Relaxed structures from a DFT study of these cases, among others:
- the reaction AlI2* + F* + HI(g) → AlI3* + HF(g) at a top Al atom (originally bonded to 5 F) on α-AlF3(01-12) at its fivefold site
- the reaction AlI3* → Al vacancy + AlI3(g) at a top Al atom (originally bonded to 5 F) on α-AlF3(01-12) at its fivefold site
- the reaction Al* + 3 F* → Al vacancy + AlF3(g) at a top Al atom (originally bonded to 5 F) on α-AlF3(01-12) at its fivefold site
- the reaction Al* + 3 F* + 3 HI(g) → Al vacancy + AlI3(g) + 3 HF(g) at a top Al atom (originally bonded to 5 F) on α-AlF3(01-12) at its fivefold site
- the vacancy left by removing a top Al atom (originally bonded to 5 F) and 3 F on α-AlF3(01-12) at its fivefold site
- the etch reaction AlF3(s) + 3 HI(g) → AlI3(g) + 3 HF(g) of bulk AlF3 (R-3c)
- gaseous AlI3
- the reaction AlI2* + F* + SiI4(g) → AlI3* + SiFI3(g) at a top Al atom (originally bonded to 5 F) on α-AlF3(01-12) at its fivefold site

They can include metastable forms and reference structures, such as a clean host or a free molecule. Learned potentials proposed many of the starting structures, and made any amorphous part.

A slab (Al48F141I3), relaxed in r2SCAN+rVV10 with the first 56 atoms held:
192
Lattice="13.872 0 0 0.5614 13.8607 0 0 0 30" pbc="T T F"
F 6.68 0.451 6
F 13.616 0.451 6.001
F 3.353 3.916 6
F 10.285 3.914 6.001
F 6.958 7.379 6.001
F 13.898 7.383 6
F 3.633 10.847 6
F 10.57 10.849 6
F 1.965 0.369 7.363
F 8.901 0.369 7.363
F 3.991 1.794 7.396
F 10.927 1.794 7.397
F 5.574 3.834 7.363
F 12.509 3.834 7.362
F 0.663 5.26 7.395
F 7.6 5.259 7.396
F 2.246 7.3 7.363
F 9.181 7.299 7.362
F 4.272 8.725 7.396
F 11.207 8.725 7.395
F 5.854 10.765 7.363
F 12.791 10.765 7.363
F 0.944 12.19 7.396
F 7.88 12.19 7.396
Al 0.153 0.141 7.579
Al 7.089 0.141 7.579
Al 3.762 3.606 7.579
Al 10.697 3.606 7.58
Al 0.434 7.072 7.579
Al 7.37 7.071 7.579
Al 4.042 10.536 7.579
Al 10.978 10.537 7.579
Al 3.605 0.18 7.966
Al 10.541 0.18 7.967
Al 0.277 3.646 7.966
Al 7.214 3.645 7.967
Al 3.886 7.111 7.966
Al 10.822 7.111 7.965
Al 0.559 10.576 7.966
Al 7.494 10.576 7.966
F 6.93 1.913 8.076
F 13.866 1.913 8.076
F 2.002 3.298 8.083
F 8.938 3.297 8.086
F 3.603 5.378 8.076
F 10.539 5.378 8.075
F 5.611 6.763 8.085
F 12.546 6.763 8.082
F 7.211 8.843 8.075
F 14.147 8.843 8.077
F 2.283 10.227 8.084
F 9.219 10.228 8.083
F 3.883 12.308 8.076
F 10.819 12.308 8.077
F 5.891 13.693 8.084
F 12.827 13.693 8.084
F 0.821 6.803 9.417
F 7.753 6.804 9.414
F 4.425 10.265 9.419
F 11.361 10.259 9.425
F 1.103 13.737 9.424
F 8.021 13.736 9.445
F 4.097 3.363 9.452
F 11.057 3.358 9.464
F 3.31 0.606 9.615
F 10.23 0.596 9.611
F 6.882 4.061 9.608
F 13.853 4.081 9.611
F 3.574 7.517 9.621
F 10.49 7.585 9.595
F 7.187 10.988 9.619
F 14.114 11.003 9.616
F 9.04 4.058 10.824
F 11.243 5.517 10.794
F 5.481 0.59 10.928
F 12.41 0.586 10.869
F 0.681 2.021 10.917
F 7.621 1.997 10.928
F 2.106 4.064 10.942
F 5.739 7.525 10.868
F 12.681 7.553 10.859
F 7.877 8.934 10.897
F 0.958 8.952 10.874
F 2.413 10.999 10.871
F 9.356 10.968 10.895
F 4.571 12.406 10.864
F 11.502 12.392 10.877
F 4.265 5.472 10.969
Al 0.282 0.278 11.138
Al 0.556 7.212 11.121
Al 7.49 7.187 11.123
Al 4.167 10.676 11.13
Al 11.109 10.663 11.138
Al 7.235 0.262 11.189
Al 3.865 3.729 11.206
Al 3.757 0.275 11.339
Al 10.691 0.292 11.33
Al 7.369 3.736 11.334
Al 0.379 3.756 11.342
Al 10.787 3.781 11.277
Al 10.958 7.187 11.289
Al 0.703 10.679 11.343
Al 7.635 10.664 11.35
Al 4.027 7.215 11.354
F 3.476 2.02 11.623
F 10.43 2.019 11.636
F 5.602 3.363 11.555
F 12.547 3.42 11.611
F 7.1 5.503 11.597
F 14.035 5.525 11.624
F 2.268 6.902 11.619
F 9.21 6.894 11.599
F 3.771 8.984 11.603
F 10.733 8.958 11.632
F 5.88 10.345 11.621
F 12.825 10.346 11.623
F 7.391 12.413 11.628
F 14.328 12.435 11.624
F 2.56 13.799 11.6
F 9.517 13.77 11.607
F 7.017 0.666 12.949
F 13.85 0.732 12.886
F 10.499 4.351 12.852
F 7.169 7.631 12.879
F 14.111 7.682 12.86
F 10.796 11.089 12.909
F 3.844 11.158 12.866
F 3.48 4.125 12.964
F 11.378 6.958 13.043
F 4.711 13.847 13.048
F 11.669 13.755 13.028
F 0.704 3.521 13.138
F 7.82 3.533 13.077
F 4.443 7.015 13.071
F 1.094 10.391 13.072
F 8.042 10.375 13.077
F 5.722 4.452 13.725
F 2.173 0.635 14.346
F 4.363 2.188 14.339
F 9.338 7.532 14.331
F 2.41 7.657 14.336
F 11.404 2.057 14.367
F 4.571 9.136 14.422
F 12.945 11.014 14.402
F 6.02 11.07 14.373
F 1.276 12.524 14.402
F 8.218 12.515 14.395
Al 0.435 0.405 14.514
F 9.139 0.692 14.532
F 1.06 5.627 14.472
Al 0.692 7.354 14.489
Al 7.576 7.379 14.523
Al 4.27 10.866 14.512
Al 4.208 3.951 14.612
Al 11.205 10.902 14.566
Al 7.38 0.39 14.671
Al 7.103 3.892 14.729
F 7.743 5.621 14.667
Al 11.133 7.355 14.746
F 11.437 9.105 14.709
Al 3.929 0.447 14.85
Al 10.963 0.494 14.756
F 7.074 2.131 14.948
Al 0.788 3.812 14.891
Al 4.149 7.403 14.886
Al 0.857 10.79 14.897
Al 7.77 10.822 14.881
F 5.675 0.05 15.022
F 12.904 7.013 15.006
F 3.873 5.628 15.077
F 5.949 7.141 15.147
F 0.523 8.982 15.14
F 7.543 9.009 15.136
F 2.649 10.498 15.105
F 4.141 12.489 15.141
F 12.717 0.04 15.154
F 0.413 2.045 15.166
F 9.588 10.573 15.161
F 11.142 12.545 15.17
F 2.5 3.611 15.272
F 5.609 3.884 15.873
F 13.57 4.282 16.032
F 10.716 6.777 16.231
F 3.623 0.888 16.429
F 10.734 0.818 16.546
F 3.787 7.8 16.466
F 0.523 11.203 16.476
F 7.408 11.156 16.477
I 9.189 3.908 16.592
I 7.628 0.114 17.518
Al 9.662 1.615 17.672
I 10.734 1.865 19.864

A slab (Al48F141I3), relaxed in r2SCAN+rVV10 with the first 56 atoms held:
192
Lattice="13.872 0 0 0.5614 13.8607 0 0 0 30" pbc="T T F"
F 6.68 0.451 6
F 13.616 0.451 6.001
F 3.353 3.916 6
F 10.285 3.914 6.001
F 6.958 7.379 6.001
F 13.898 7.383 6
F 3.633 10.847 6
F 10.57 10.849 6
F 1.965 0.369 7.363
F 8.901 0.369 7.363
F 3.991 1.794 7.396
F 10.927 1.794 7.397
F 5.574 3.834 7.363
F 12.509 3.834 7.362
F 0.663 5.26 7.395
F 7.6 5.259 7.396
F 2.246 7.3 7.363
F 9.181 7.299 7.362
F 4.272 8.725 7.396
F 11.207 8.725 7.395
F 5.854 10.765 7.363
F 12.791 10.765 7.363
F 0.944 12.19 7.396
F 7.88 12.19 7.396
Al 0.153 0.141 7.579
Al 7.089 0.141 7.579
Al 3.762 3.606 7.579
Al 10.697 3.606 7.58
Al 0.434 7.072 7.579
Al 7.37 7.071 7.579
Al 4.042 10.536 7.579
Al 10.978 10.537 7.579
Al 3.605 0.18 7.966
Al 10.541 0.18 7.967
Al 0.277 3.646 7.966
Al 7.214 3.645 7.967
Al 3.886 7.111 7.966
Al 10.822 7.111 7.965
Al 0.559 10.576 7.966
Al 7.494 10.576 7.966
F 6.93 1.913 8.076
F 13.866 1.913 8.076
F 2.002 3.298 8.083
F 8.938 3.297 8.086
F 3.603 5.378 8.076
F 10.539 5.378 8.075
F 5.611 6.763 8.085
F 12.546 6.763 8.082
F 7.211 8.843 8.075
F 14.147 8.843 8.077
F 2.283 10.227 8.084
F 9.219 10.228 8.083
F 3.883 12.308 8.076
F 10.819 12.308 8.077
F 5.891 13.693 8.084
F 12.827 13.693 8.084
F 4.094 3.361 9.441
F 0.824 6.801 9.418
F 7.748 6.813 9.418
F 4.427 10.269 9.419
F 1.115 13.733 9.417
F 11.051 3.358 9.456
F 11.343 10.279 9.46
F 8.013 13.741 9.462
F 3.324 0.611 9.616
F 10.22 0.577 9.611
F 6.839 4.068 9.588
F 13.826 4.086 9.604
F 3.585 7.521 9.622
F 10.495 7.572 9.598
F 7.215 10.985 9.63
F 14.127 11.002 9.616
F 12.415 0.589 10.833
F 9.015 4.057 10.795
F 11.242 5.505 10.796
F 0.673 2.025 10.9
F 7.608 2.003 10.912
F 2.084 4.065 10.894
F 5.746 7.531 10.899
F 12.686 7.543 10.865
F 0.978 8.948 10.871
F 2.422 11.007 10.875
F 4.578 12.416 10.865
F 11.501 12.388 10.945
F 5.488 0.607 10.961
F 4.26 5.475 10.965
F 7.873 8.925 10.951
F 9.365 10.971 10.969
Al 0.281 0.276 11.128
Al 0.56 7.214 11.123
Al 7.498 7.18 11.137
Al 4.17 10.684 11.131
Al 7.242 0.27 11.218
Al 3.835 3.735 11.18
Al 11.122 10.65 11.213
Al 3.761 0.281 11.342
Al 10.699 0.298 11.326
Al 7.338 3.735 11.276
Al 0.36 3.756 11.327
Al 10.768 3.781 11.261
Al 10.964 7.176 11.298
Al 0.713 10.675 11.347
Al 4.027 7.223 11.357
Al 7.639 10.674 11.368
F 5.571 3.364 11.546
F 3.459 2.028 11.617
F 10.415 2.029 11.605
F 12.529 3.423 11.612
F 7.081 5.488 11.558
F 14.036 5.524 11.623
F 2.273 6.898 11.622
F 9.214 6.867 11.595
F 10.733 8.928 11.64
F 3.772 8.991 11.607
F 12.852 10.319 11.617
F 5.879 10.355 11.612
F 14.333 12.435 11.62
F 2.566 13.803 11.598
F 9.519 13.788 11.629
F 7.39 12.431 11.657
F 10.441 4.326 12.838
F 13.859 0.742 12.869
F 3.387 4.151 12.928
F 7.199 7.487 12.932
F 14.121 7.684 12.866
F 3.862 11.168 12.87
F 11.169 0.018 13.006
F 7.057 0.744 13.003
F 7.712 3.544 13.034
F 10.897 10.979 13.001
F 4.181 0 13.053
F 0.683 3.515 13.12
F 11.379 6.915 13.054
F 4.436 7.021 13.078
F 1.109 10.38 13.074
F 8.001 10.378 13.085
F 5.602 4.587 13.649
F 2.189 0.653 14.319
F 4.354 2.242 14.259
F 2.42 7.671 14.345
F 9.329 7.371 14.389
F 4.617 9.136 14.432
F 6.03 11.09 14.374
F 1.322 12.519 14.361
Al 0.454 0.392 14.489
F 9.179 0.744 14.54
F 11.419 2.088 14.541
F 1.066 5.621 14.459
Al 0.702 7.356 14.495
Al 4.295 10.879 14.516
F 12.984 10.981 14.477
F 8.175 12.551 14.457
Al 6.911 3.908 14.582
Al 4.087 3.985 14.564
Al 7.59 7.275 14.591
Al 7.449 0.444 14.73
F 11.413 9.011 14.741
Al 3.943 0.484 14.833
Al 10.988 0.495 14.762
Al 11.15 7.269 14.775
Al 11.234 10.841 14.751
Al 0.732 3.804 14.871
F 7.763 5.428 14.916
Al 4.154 7.416 14.888
Al 0.886 10.792 14.903
Al 7.764 10.8 14.885
F 12.932 6.991 15.022
F 11.07 12.587 14.951
F 5.718 0.249 15.067
F 0.402 2.032 15.149
F 7.331 2.299 15.097
F 3.8 5.642 15.087
F 7.526 8.934 15.111
F 2.689 10.494 15.091
F 9.525 10.516 15.069
F 4.193 12.523 15.14
F 13.307 13.855 15.116
F 5.949 7.028 15.151
F 0.549 8.979 15.169
F 2.448 3.597 15.259
F 5.533 3.859 15.775
F 13.518 4.29 16.001
F 10.755 6.609 16.23
F 3.614 0.977 16.392
F 3.832 7.81 16.475
F 7.397 11.06 16.49
F 0.686 11.252 16.491
F 10.818 0.523 16.602
I 7.692 0.136 17.549
I 11.425 10.976 17.62
Al 10.739 13.457 17.935
I 10.997 0.414 20.103

A slab (Al48F141I3), relaxed in r2SCAN+rVV10 with the first 56 atoms held:
192
Lattice="13.872 0 0 0.5614 13.8607 0 0 0 30" pbc="T T F"
F 6.68 0.451 6
F 13.616 0.451 6.001
F 3.353 3.916 6
F 10.285 3.914 6.001
F 6.958 7.379 6.001
F 13.898 7.383 6
F 3.633 10.847 6
F 10.57 10.849 6
F 1.965 0.369 7.363
F 8.901 0.369 7.363
F 3.991 1.794 7.396
F 10.927 1.794 7.397
F 5.574 3.834 7.363
F 12.509 3.834 7.362
F 0.663 5.26 7.395
F 7.6 5.259 7.396
F 2.246 7.3 7.363
F 9.181 7.299 7.362
F 4.272 8.725 7.396
F 11.207 8.725 7.395
F 5.854 10.765 7.363
F 12.791 10.765 7.363
F 0.944 12.19 7.396
F 7.88 12.19 7.396
Al 0.153 0.141 7.579
Al 7.089 0.141 7.579
Al 3.762 3.606 7.579
Al 10.697 3.606 7.58
Al 0.434 7.072 7.579
Al 7.37 7.071 7.579
Al 4.042 10.536 7.579
Al 10.978 10.537 7.579
Al 3.605 0.18 7.966
Al 10.541 0.18 7.967
Al 0.277 3.646 7.966
Al 7.214 3.645 7.967
Al 3.886 7.111 7.966
Al 10.822 7.111 7.965
Al 0.559 10.576 7.966
Al 7.494 10.576 7.966
F 6.93 1.913 8.076
F 13.866 1.913 8.076
F 2.002 3.298 8.083
F 8.938 3.297 8.086
F 3.603 5.378 8.076
F 10.539 5.378 8.075
F 5.611 6.763 8.085
F 12.546 6.763 8.082
F 7.211 8.843 8.075
F 14.147 8.843 8.077
F 2.283 10.227 8.084
F 9.219 10.228 8.083
F 3.883 12.308 8.076
F 10.819 12.308 8.077
F 5.891 13.693 8.084
F 12.827 13.693 8.084
F 11.099 3.334 9.391
F 4.11 3.358 9.432
F 0.792 6.808 9.434
F 7.753 6.811 9.425
F 4.42 10.266 9.415
F 11.35 10.259 9.423
F 1.088 13.745 9.423
F 8.04 13.74 9.413
F 3.295 0.606 9.606
F 10.234 0.632 9.608
F 13.808 4.033 9.639
F 7.01 4.076 9.63
F 3.561 7.524 9.613
F 10.522 7.453 9.64
F 7.18 11.005 9.611
F 14.113 10.993 9.617
F 4.566 12.406 10.844
F 11.497 12.409 10.833
F 5.477 0.61 10.856
F 12.392 0.602 10.886
F 0.647 2.028 10.919
F 7.656 2.025 10.89
F 2.097 4.051 10.906
F 4.266 5.476 10.916
F 5.728 7.525 10.854
F 12.648 7.489 10.901
F 0.918 8.94 10.91
F 7.875 8.953 10.874
F 2.4 10.991 10.867
F 9.344 11.002 10.876
Al 0.285 0.276 11.143
Al 7.217 0.284 11.128
Al 10.86 3.669 11.066
F 9.142 4.069 11.065
F 11.17 5.416 11.117
Al 7.469 7.217 11.144
Al 4.156 10.676 11.131
Al 11.094 10.681 11.142
Al 3.861 3.734 11.182
Al 0.541 7.198 11.162
Al 3.761 0.272 11.331
Al 10.68 0.264 11.329
Al 7.627 10.682 11.346
Al 0.409 3.743 11.429
Al 7.357 3.74 11.399
Al 4.014 7.211 11.35
Al 10.94 7.22 11.401
Al 0.692 10.677 11.359
F 5.609 3.361 11.513
F 3.483 2.016 11.597
F 10.433 2.049 11.609
F 7.114 5.509 11.61
F 14.019 5.501 11.625
F 2.257 6.887 11.612
F 9.186 6.911 11.633
F 3.762 8.982 11.591
F 10.699 8.986 11.608
F 5.874 10.356 11.609
F 12.807 10.36 11.616
F 7.379 12.447 11.6
F 14.313 12.442 11.614
F 2.564 13.794 11.586
F 9.493 13.806 11.58
F 12.488 3.429 11.696
F 6.969 0.755 12.867
F 13.872 0.754 12.862
F 3.496 4.146 12.889
F 14.086 7.626 12.907
F 7.14 7.702 12.876
F 3.84 11.161 12.859
F 10.798 11.179 12.879
F 4.778 13.823 13.019
F 11.551 13.788 13.029
F 7.818 3.494 13.116
F 4.427 7.005 13.056
F 11.325 6.994 13.114
F 1.088 10.416 13.077
F 8.034 10.402 13.056
F 0.681 3.528 13.187
F 5.696 4.387 13.723
F 4.402 2.14 14.241
F 11.027 2.134 14.184
F 2.193 0.648 14.253
F 2.357 7.591 14.336
F 8.161 12.564 14.295
F 7.668 5.643 14.439
F 9.277 7.51 14.407
F 4.52 9.123 14.394
F 11.428 9.143 14.436
F 6.008 11.053 14.384
F 12.956 11.068 14.408
F 1.291 12.547 14.425
Al 0.464 0.42 14.494
Al 7.31 0.427 14.532
Al 7.531 7.402 14.536
Al 4.26 10.859 14.514
Al 11.212 10.901 14.544
Al 4.143 3.909 14.573
F 0.891 5.614 14.635
Al 0.629 7.355 14.572
Al 3.928 0.46 14.828
Al 10.901 0.542 14.793
F 9.037 0.625 14.783
Al 7.026 3.93 14.832
F 12.664 0.084 14.934
Al 4.102 7.379 14.888
Al 11.049 7.364 14.937
Al 0.846 10.813 14.924
Al 7.773 10.853 14.882
F 7.077 2.116 14.995
F 3.834 5.606 15.033
F 5.708 0.075 15.116
F 2.491 3.506 15.061
Al 0.703 3.813 15.134
F 12.735 3.993 15.122
F 12.855 7.11 15.142
F 0.536 9.019 15.147
F 7.496 9.056 15.137
F 2.642 10.524 15.116
F 9.578 10.613 15.111
F 4.152 12.507 15.103
F 0.399 1.989 15.235
F 10.843 5.54 15.155
F 5.913 7.147 15.162
F 11.145 12.57 15.186
F 5.448 3.818 15.869
Al 11.399 4.238 16.299
F 3.575 0.918 16.383
F 7.474 11.345 16.442
F 3.745 7.811 16.455
F 10.679 7.845 16.484
F 0.521 11.252 16.494
F 0.768 4.114 16.766
I 8.539 4.187 16.956
I 11.268 1.623 17.246
I 12.066 5.373 18.396

A slab (Al48F141I3), relaxed in r2SCAN+rVV10 with the first 56 atoms held:
192
Lattice="13.872 0 0 0.5614 13.8607 0 0 0 30" pbc="T T F"
F 6.68 0.451 6
F 13.616 0.451 6.001
F 3.353 3.916 6
F 10.285 3.914 6.001
F 6.958 7.379 6.001
F 13.898 7.383 6
F 3.633 10.847 6
F 10.57 10.849 6
F 1.965 0.369 7.363
F 8.901 0.369 7.363
F 3.991 1.794 7.396
F 10.927 1.794 7.397
F 5.574 3.834 7.363
F 12.509 3.834 7.362
F 0.663 5.26 7.395
F 7.6 5.259 7.396
F 2.246 7.3 7.363
F 9.181 7.299 7.362
F 4.272 8.725 7.396
F 11.207 8.725 7.395
F 5.854 10.765 7.363
F 12.791 10.765 7.363
F 0.944 12.19 7.396
F 7.88 12.19 7.396
Al 0.153 0.141 7.579
Al 7.089 0.141 7.579
Al 3.762 3.606 7.579
Al 10.697 3.606 7.58
Al 0.434 7.072 7.579
Al 7.37 7.071 7.579
Al 4.042 10.536 7.579
Al 10.978 10.537 7.579
Al 3.605 0.18 7.966
Al 10.541 0.18 7.967
Al 0.277 3.646 7.966
Al 7.214 3.645 7.967
Al 3.886 7.111 7.966
Al 10.822 7.111 7.965
Al 0.559 10.576 7.966
Al 7.494 10.576 7.966
F 6.93 1.913 8.076
F 13.866 1.913 8.076
F 2.002 3.298 8.083
F 8.938 3.297 8.086
F 3.603 5.378 8.076
F 10.539 5.378 8.075
F 5.611 6.763 8.085
F 12.546 6.763 8.082
F 7.211 8.843 8.075
F 14.147 8.843 8.077
F 2.283 10.227 8.084
F 9.219 10.228 8.083
F 3.883 12.308 8.076
F 10.819 12.308 8.077
F 5.891 13.693 8.084
F 12.827 13.693 8.084
F 4.137 3.335 9.431
F 7.751 6.806 9.411
F 4.424 10.274 9.425
F 11.352 10.279 9.439
F 1.103 13.714 9.41
F 11.053 3.348 9.454
F 0.792 6.832 9.469
F 8.022 13.747 9.452
F 3.307 0.607 9.619
F 10.202 0.598 9.6
F 6.858 4.059 9.607
F 13.834 4.089 9.594
F 3.583 7.534 9.616
F 10.516 7.587 9.599
F 7.196 10.997 9.621
F 14.117 10.978 9.624
F 12.396 0.584 10.845
F 0.674 1.997 10.828
F 9.037 4.069 10.816
F 11.232 5.503 10.802
F 5.469 0.603 10.918
F 7.595 2.012 10.938
F 2.127 4.044 10.89
F 4.287 5.472 10.887
F 5.744 7.544 10.861
F 12.686 7.545 10.945
F 7.89 8.952 10.883
F 2.411 10.998 10.877
F 9.356 10.987 10.925
F 4.563 12.415 10.887
F 11.488 12.408 10.936
F 0.954 8.944 10.96
Al 0.28 0.271 11.116
Al 3.883 3.744 11.147
Al 7.489 7.21 11.122
Al 4.16 10.671 11.141
Al 7.216 0.271 11.194
Al 10.793 3.784 11.248
Al 0.565 7.195 11.247
Al 11.103 10.656 11.16
Al 10.675 0.305 11.291
Al 0.39 3.73 11.292
Al 7.36 3.763 11.317
Al 10.961 7.186 11.299
Al 3.753 0.284 11.353
Al 4.033 7.209 11.353
Al 0.703 10.67 11.364
Al 7.63 10.671 11.362
F 3.498 2.046 11.628
F 10.419 2.019 11.617
F 5.6 3.435 11.64
F 12.55 3.382 11.58
F 7.085 5.523 11.596
F 14.038 5.47 11.62
F 2.301 6.855 11.609
F 9.205 6.888 11.573
F 3.778 8.976 11.616
F 10.722 8.96 11.645
F 5.878 10.352 11.621
F 12.813 10.363 11.638
F 7.385 12.423 11.627
F 14.319 12.444 11.605
F 2.556 13.819 11.61
F 9.51 13.793 11.622
F 13.829 0.738 12.867
F 3.548 4.205 12.908
F 10.518 4.23 12.864
F 7.195 7.671 12.865
F 3.847 11.161 12.874
F 11.152 0.057 13.039
F 6.954 0.661 12.953
F 0.77 3.324 13.01
F 7.771 3.561 13.04
F 11.309 6.897 13.026
F 0.328 7.586 12.988
F 10.791 11.083 12.951
F 4.157 0.033 13.074
F 4.479 6.919 13.052
F 8.012 10.391 13.096
F 1.088 10.473 13.089
F 1.023 5.487 14.181
F 2.144 0.622 14.327
F 9.13 0.641 14.299
F 2.483 7.612 14.319
F 9.352 7.697 14.321
F 4.587 9.108 14.34
F 5.742 4.204 14.446
F 12.895 11.016 14.428
F 5.999 11.07 14.442
F 8.177 12.524 14.412
Al 0.412 0.42 14.504
F 4.252 2.21 14.467
F 7.954 5.637 14.5
Al 7.619 7.387 14.51
Al 4.251 10.821 14.52
F 1.178 12.553 14.484
Al 3.978 3.941 14.557
Al 11.186 10.771 14.598
Al 10.819 0.286 14.75
Al 7.337 0.398 14.676
Al 0.625 3.846 14.703
Al 11.122 7.233 14.744
Al 7.505 3.898 14.786
Al 0.76 7.23 14.786
F 11.423 9.028 14.814
Al 3.882 0.408 14.897
F 7.077 2.146 14.936
Al 4.163 7.379 14.885
Al 0.831 10.739 14.932
Al 7.741 10.817 14.923
F 12.828 6.971 14.981
F 5.649 0.096 15.112
F 12.583 0.176 15.06
F 5.997 7.026 15.057
F 0.494 9.008 15.075
F 2.639 10.492 15.124
F 4.116 12.47 15.124
F 0.372 2.038 15.172
F 2.331 3.613 15.21
F 3.862 5.566 15.171
F 7.472 9.013 15.167
F 9.558 10.539 15.167
F 11.092 12.482 15.233
F 9.196 3.404 15.253
F 12.999 4.172 15.301
F 10.78 1.618 15.851
F 10.529 6.361 16.013
F 1.113 6.747 16.346
F 3.518 0.83 16.468
F 4.021 7.861 16.467
F 0.476 11.206 16.494
F 7.472 11.229 16.517
Al 9.543 2.676 16.851
I 8.216 0.412 17.345
I 7.227 4.289 17.422
I 11.108 3.49 18.555
